Relaxed structures from a DFT study of these cases:
- the reaction Sc(NH3)* + NH3(g) → Sc(NH3)2* at a top Sc atom (originally bonded to 5 F) on ScF3(100) at its fivefold site
- the reaction Sc(NH3)2* + 3 F* → Sc vacancy + ScF3(NH3)2(g) at a top Sc atom (originally bonded to 5 F) on ScF3(100) at its fivefold site
- the reaction Sc* + 3 F* → Sc vacancy + ScF3(g) at a top Sc atom (originally bonded to 5 F) on ScF3(100) at its fivefold site
- the reaction Sc* + 3 F* + 2 NH3(g) → Sc vacancy + ScF3(NH3)2(g) at a top Sc atom (originally bonded to 5 F) on ScF3(100) at its fivefold site
- the etch reaction ScF3(s) + 2 NH3(g) → ScF3(NH3)2(g) of bulk ScF3 (Pm-3m)
- a top Sc atom (originally bonded to 5 F) carrying 1 NH3 on ScF3(100) at its fivefold site
- a top Sc atom (originally bonded to 5 F) carrying 2 NH3 on ScF3(100) at its fivefold site

They can include metastable forms and reference structures, such as a clean host or a free molecule. Learned potentials proposed many of the starting structures, and made any amorphous part.

A slab (90 F, 6 H, 2 N and 30 Sc atoms), relaxed in r2SCAN+rVV10 with the first 35 atoms held:
128
Lattice="12.7155 0 0 0 12.7155 0 0 0 32.5" pbc="T T F"
F 8.837 1.39 6.002
F 1.21 3.934 6.002
F 6.298 6.477 6
F 11.379 9.02 6.001
F 3.749 11.561 6.002
Sc 8.912 1.263 7.825
Sc 1.282 3.806 7.824
Sc 6.368 6.349 7.822
Sc 11.455 8.892 7.823
Sc 3.825 11.435 7.824
F 10.866 0.598 7.906
F 0.639 1.844 7.917
F 3.237 3.141 7.907
F 5.725 4.387 7.915
F 8.323 5.684 7.906
F 10.812 6.931 7.918
F 0.694 8.227 7.903
F 3.183 9.474 7.919
F 5.78 10.771 7.904
F 8.268 12.017 7.918
F 4.487 0.663 8.087
F 6.963 1.904 8.101
F 9.573 3.205 8.089
F 12.049 4.447 8.099
F 1.943 5.748 8.091
F 4.419 6.989 8.096
F 7.029 8.292 8.088
F 9.506 9.533 8.1
F 12.117 10.835 8.087
F 1.877 12.076 8.102
Sc 0.005 0.001 8.293
Sc 5.091 2.544 8.293
Sc 10.177 5.087 8.293
Sc 2.548 7.63 8.292
Sc 7.634 10.173 8.293
F 1.312 3.697 9.969
F 6.418 6.2 9.966
F 11.538 8.806 9.966
F 3.923 11.298 9.965
F 8.957 1.183 10.06
F 12.629 0.146 10.204
F 5.061 2.696 10.205
F 10.089 5.188 10.207
F 2.465 7.782 10.207
F 7.529 10.332 10.201
Sc 1.277 3.81 11.92
Sc 6.359 6.349 11.914
F 6.953 8.271 11.896
Sc 11.445 8.896 11.916
Sc 3.821 11.439 11.911
F 1.9 12.037 11.88
F 4.429 0.647 11.967
F 12.068 4.407 12.025
F 1.863 5.744 11.988
F 4.428 6.949 11.989
F 9.518 9.493 11.968
F 12.056 10.814 12.031
Sc 8.912 1.253 12.079
F 6.97 1.875 12.098
F 3.189 3.223 12.103
F 9.515 3.202 12.105
F 10.855 6.984 12.098
F 10.851 0.649 12.242
F 0.693 1.898 12.224
F 5.759 4.448 12.245
F 8.269 5.76 12.215
F 0.641 8.306 12.227
F 3.219 9.53 12.22
Sc 7.624 10.151 12.248
F 8.299 12.032 12.231
Sc 5.089 2.539 12.254
Sc 10.176 5.084 12.257
Sc 2.543 7.627 12.263
F 5.717 10.829 12.259
Sc 0.022 12.706 12.251
F 1.305 3.954 13.999
F 6.297 6.58 13.98
F 11.308 8.955 13.998
F 3.645 11.653 13.973
F 8.874 1.316 14.08
F 4.901 2.47 14.208
F 10.335 5.2 14.211
F 2.599 7.498 14.221
F 7.646 9.825 14.188
F 0.276 12.496 14.191
F 10.892 0.697 15.753
F 8.127 12.052 15.764
F 6.977 1.839 15.923
F 9.629 3.143 15.931
Sc 1.313 3.832 15.913
Sc 6.36 6.378 15.883
Sc 11.411 8.893 15.91
Sc 3.761 11.471 15.877
F 0.74 1.936 16.06
F 5.739 4.499 16.075
F 8.235 5.73 16.07
F 0.575 8.277 16.092
F 3.15 9.588 16.06
F 5.604 10.755 16.056
Sc 8.928 1.208 16.167
Sc 12.713 0.026 16.263
F 4.407 0.583 16.315
Sc 5.13 2.523 16.293
F 3.16 3.212 16.332
F 12.175 4.439 16.316
Sc 10.185 5.036 16.292
F 1.915 5.685 16.288
F 4.501 6.982 16.272
F 10.813 7.04 16.322
F 9.567 9.56 16.306
Sc 7.571 10.184 16.261
F 12.015 10.762 16.296
Sc 2.541 7.644 16.35
F 6.984 8.196 16.393
F 1.938 12.038 16.412
H 10.033 11.67 17.442
N 9.632 12.49 17.887
F 12.423 0.231 18.094
F 5.476 2.587 18.129
F 9.918 4.817 18.128
F 7.582 10.532 18.093
N 8.402 2.273 18.212
F 2.478 7.79 18.179
H 7.395 2.436 18.278
H 8.854 3.189 18.26
H 10.38 0.141 18.472
H 8.882 12.123 18.469
H 8.66 1.799 19.07

A slab (90 F, 6 H, 2 N and 30 Sc atoms), relaxed in r2SCAN+rVV10 with the first 35 atoms held:
128
Lattice="12.7155 0 0 0 12.7155 0 0 0 32.5" pbc="T T F"
F 8.837 1.39 6.002
F 1.21 3.934 6.002
F 6.298 6.477 6
F 11.379 9.02 6.001
F 3.749 11.561 6.002
Sc 8.912 1.263 7.825
Sc 1.282 3.806 7.824
Sc 6.368 6.349 7.822
Sc 11.455 8.892 7.823
Sc 3.825 11.435 7.824
F 10.866 0.598 7.906
F 0.639 1.844 7.917
F 3.237 3.141 7.907
F 5.725 4.387 7.915
F 8.323 5.684 7.906
F 10.812 6.931 7.918
F 0.694 8.227 7.903
F 3.183 9.474 7.919
F 5.78 10.771 7.904
F 8.268 12.017 7.918
F 4.487 0.663 8.087
F 6.963 1.904 8.101
F 9.573 3.205 8.089
F 12.049 4.447 8.099
F 1.943 5.748 8.091
F 4.419 6.989 8.096
F 7.029 8.292 8.088
F 9.506 9.533 8.1
F 12.117 10.835 8.087
F 1.877 12.076 8.102
Sc 0.005 0.001 8.293
Sc 5.091 2.544 8.293
Sc 10.177 5.087 8.293
Sc 2.548 7.63 8.292
Sc 7.634 10.173 8.293
F 1.302 3.701 9.968
F 6.412 6.211 9.968
F 11.537 8.81 9.966
F 3.921 11.305 9.967
F 8.955 1.186 10.051
F 12.632 0.143 10.204
F 5.066 2.684 10.205
F 10.104 5.183 10.208
F 2.473 7.776 10.208
F 7.529 10.323 10.202
Sc 1.277 3.809 11.919
Sc 6.36 6.349 11.917
F 6.943 8.274 11.917
Sc 11.445 8.897 11.917
Sc 3.82 11.439 11.913
F 1.896 12.032 11.888
F 4.422 0.648 11.987
F 1.857 5.746 11.989
F 4.428 6.943 12.01
F 9.516 9.487 11.974
F 12.049 10.817 12.035
Sc 8.911 1.257 12.066
F 6.967 1.869 12.1
F 3.192 3.228 12.083
F 9.51 3.206 12.103
F 12.068 4.402 12.053
F 10.865 6.984 12.093
F 10.851 0.659 12.234
F 0.697 1.897 12.221
F 5.766 4.445 12.233
F 8.274 5.768 12.194
F 0.644 8.314 12.224
F 3.226 9.526 12.213
F 8.305 12.034 12.222
Sc 5.087 2.54 12.259
Sc 10.176 5.087 12.261
Sc 2.542 7.626 12.266
Sc 7.624 10.154 12.25
F 5.72 10.838 12.256
Sc 0.02 12.707 12.253
F 1.334 3.938 13.996
F 6.325 6.538 13.992
F 11.314 8.953 14
F 3.641 11.629 13.977
F 8.874 1.321 14.067
F 4.886 2.506 14.212
F 10.298 5.231 14.216
F 2.596 7.498 14.225
F 7.645 9.843 14.192
F 0.261 12.505 14.196
F 10.871 0.669 15.769
F 8.159 12.053 15.78
F 6.954 1.814 15.889
F 9.66 3.15 15.899
Sc 1.319 3.822 15.909
Sc 6.365 6.373 15.9
Sc 11.413 8.895 15.912
Sc 3.756 11.458 15.881
Sc 8.916 1.235 16.14
F 0.729 1.932 16.073
F 5.763 4.488 16.141
F 0.577 8.271 16.097
F 3.157 9.575 16.072
F 5.609 10.764 16.071
F 8.229 5.705 16.159
Sc 12.702 0.018 16.273
F 4.388 0.577 16.295
Sc 5.118 2.509 16.308
F 3.158 3.205 16.346
F 12.188 4.448 16.278
Sc 10.203 5.041 16.306
F 1.925 5.674 16.289
F 4.505 6.975 16.272
F 10.816 7.044 16.328
F 9.568 9.553 16.306
Sc 7.58 10.191 16.269
F 12.022 10.755 16.306
Sc 2.539 7.633 16.354
F 6.99 8.196 16.387
F 1.929 12.024 16.412
H 9.968 11.782 17.572
H 7.885 3.278 17.793
N 9.564 12.628 17.964
F 12.396 0.229 18.1
N 8.342 2.42 18.087
F 5.438 2.521 18.14
F 10.028 4.803 18.143
F 7.601 10.541 18.099
F 2.481 7.774 18.183
H 10.304 0.303 18.543
H 9.129 2.732 18.649
H 8.807 12.297 18.556
H 7.664 1.971 18.695

A molecule (3 F, 6 H, 2 N and 1 Sc atoms), relaxed in r2SCAN+rVV10:
12
pbc="F F F"
Sc 0 0.002 0
F -0.828 -1.673 -0.263
F -0.701 1.54 -0.837
F 1.527 0.137 1.1
N 1.364 -0.381 -1.852
H 1.162 -1.281 -2.272
H 2.344 -0.371 -1.594
H 1.221 0.332 -2.559
N -1.363 0.381 1.852
H -1.931 1.211 1.727
H -0.806 0.507 2.689
H -1.987 -0.403 2.008
